Relaxed point defects in NbS2Cl2 (C2/m)

Each is one defect in a periodic cell, named by the atoms that it adds and removes. Nearby atoms may have rearranged, and its site needn't be the most stable one. Unless it was free, the lattice is the bulk crystal's, which may come from another functional.

One interstitial H atom (Cl20HNb10S20, charge +1), loosely relaxed in r2SCAN+rVV10:
51
Lattice="-8.6314 0 6.2274 -7.0133 -5.5534 -6.2318 7.0133 -5.5534 6.2318" pbc="T T T"
S -6.92 -5.646 -4.155
S -3.27 -5.626 -2.104
S -9.619 -5.548 -2.049
S -4.945 -5.59 -0.995
S -11.241 -5.548 -0.871
Nb -3.12 -4.17 -0.078
Nb -0.065 -9.747 0.047
Nb -9.396 -6.988 -0.015
Nb -3.147 -7.032 -0.044
Nb -9.393 -4.116 -0.014
Nb -0.015 -1.491 0.013
S -7.553 -5.553 0.849
S -1.325 -5.592 0.867
S -13.871 -5.589 0.971
Cl -5.084 -3.266 1.299
Cl -5.09 -7.863 1.406
Cl -1.986 -2.359 1.408
Cl -8.201 -2.298 1.422
Cl -8.198 -8.795 1.452
Cl -1.971 -8.835 1.454
Cl 1.183 -3.279 1.48
Cl 1.222 -7.809 1.698
S -9.179 -5.552 2.021
S -2.992 -5.571 1.982
H 1.868 -8.061 2.975
S 0.478 -5.502 4.143
S -5.727 -5.578 4.231
Cl 2.641 -7.859 4.562
Cl -0.464 -8.797 4.724
Cl -9.808 -3.287 4.744
Cl 2.684 -3.279 4.733
Cl -3.584 -3.237 4.749
Cl -9.806 -7.918 4.79
Cl -3.575 -7.848 4.773
Cl -6.691 -2.311 4.802
Cl -0.449 -2.29 4.754
Cl -6.712 -8.809 4.946
S 5.175 -5.613 5.316
S -1.139 -5.526 5.326
S -7.321 -5.569 5.446
Nb 0.692 -6.982 6.16
Nb -5.479 -4.098 6.244
Nb 0.722 -4.107 6.196
Nb -5.423 -6.967 6.272
S 2.565 -5.571 7.007
S -3.603 -5.506 7.101
Cl -4.301 -8.783 7.714
Cl -4.32 -2.283 7.682
S 0.96 -5.587 8.209
S -5.21 -5.501 8.296
S -1.775 -5.578 10.446

One interstitial H atom (Cl20HNb10S20, charge -1), loosely relaxed in r2SCAN+rVV10:
51
Lattice="-8.6314 0 6.2274 -7.0133 -5.5534 -6.2318 7.0133 -5.5534 6.2318" pbc="T T T"
S -6.868 -5.557 -4.206
S -9.568 -5.552 -2.021
S -3.398 -5.552 -2.034
Cl -4.326 -8.815 -1.48
Cl -4.326 -2.295 -1.479
S -5.105 -5.553 -0.874
S -11.172 -5.555 -0.807
Nb -0.023 -9.669 -0.012
Nb -3.205 -6.982 -0.022
Nb -9.294 -6.949 0.032
Nb -9.294 -4.162 0.035
Nb -3.204 -4.128 -0.02
Nb -0.024 -1.441 -0.013
S -7.368 -5.557 0.62
S -13.842 -5.557 0.893
S -1.37 -5.556 0.875
Cl -1.971 -8.806 1.428
Cl -5.086 -7.889 1.447
Cl 1.159 -7.845 1.421
Cl 1.158 -3.268 1.422
Cl -5.086 -3.22 1.449
Cl -1.97 -2.305 1.429
Cl -8.175 -8.815 1.468
Cl -8.174 -2.295 1.469
S -3.016 -5.558 2.021
S -9.449 -5.559 2.136
H -10.8 -5.56 2.428
S -5.702 -5.552 4.148
S 0.544 -5.554 4.182
Cl -0.438 -8.702 4.71
Cl -0.438 -2.408 4.709
Cl -6.699 -8.826 4.766
Cl -3.56 -7.865 4.769
Cl -9.841 -7.849 4.774
Cl -9.843 -3.26 4.774
Cl -3.559 -3.245 4.769
Cl -6.699 -2.285 4.766
S -7.339 -5.556 5.302
S -1.09 -5.555 5.343
S 5.163 -5.553 5.322
Nb -5.5 -6.99 6.192
Nb 0.745 -6.988 6.217
Nb -5.5 -4.122 6.194
Nb 0.745 -4.123 6.216
S -3.678 -5.556 7.09
S 2.593 -5.556 7.089
Cl -4.327 -8.731 7.67
Cl -4.327 -2.38 7.667
S -5.327 -5.558 8.23
S 0.967 -5.557 8.258
S -1.819 -5.553 10.41

One interstitial H atom (Cl20HNb10S20, atomic moments summing to 0.9 μB), loosely relaxed in r2SCAN+rVV10:
51
Lattice="-8.6314 0 6.2274 -7.0133 -5.5534 -6.2318 7.0133 -5.5534 6.2318" pbc="T T T"
S -6.867 -5.558 -4.204
S -9.578 -5.553 -1.986
S -3.359 -5.553 -2.027
Cl -4.32 -8.814 -1.475
Cl -4.32 -2.297 -1.475
S -5.055 -5.554 -0.905
S -11.161 -5.556 -0.751
Nb -0.022 -9.67 -0.011
Nb -3.184 -6.987 -0.013
Nb -3.184 -4.124 -0.012
Nb -0.023 -1.441 -0.012
Nb -9.318 -7.039 0.05
Nb -9.318 -4.073 0.052
S -7.435 -5.556 0.531
S -13.842 -5.557 0.895
S -1.353 -5.556 0.883
Cl -1.97 -8.807 1.437
Cl -5.103 -7.872 1.444
Cl 1.159 -7.841 1.421
Cl 1.158 -3.27 1.421
Cl -5.103 -3.239 1.445
Cl -1.97 -2.303 1.437
Cl -8.204 -8.833 1.459
Cl -8.204 -2.277 1.459
S -3 -5.557 2.027
S -9.478 -5.558 2.099
H -10.831 -5.557 2.352
S -5.692 -5.552 4.144
S 0.562 -5.553 4.181
Cl -0.442 -8.721 4.73
Cl -0.443 -2.391 4.729
Cl -6.684 -8.83 4.764
Cl -3.543 -7.871 4.782
Cl -9.831 -7.85 4.776
Cl -9.833 -3.259 4.776
Cl -3.544 -3.239 4.782
Cl -6.685 -2.282 4.764
S -7.346 -5.555 5.277
S -1.072 -5.555 5.341
S 5.166 -5.554 5.323
Nb -5.523 -6.987 6.192
Nb 0.766 -6.987 6.215
Nb -5.523 -4.123 6.193
Nb 0.767 -4.124 6.216
S -3.695 -5.556 7.084
S 2.602 -5.556 7.102
Cl -4.326 -8.726 7.681
Cl -4.327 -2.385 7.68
S -5.342 -5.558 8.227
S 0.967 -5.558 8.26
S -1.817 -5.553 10.411
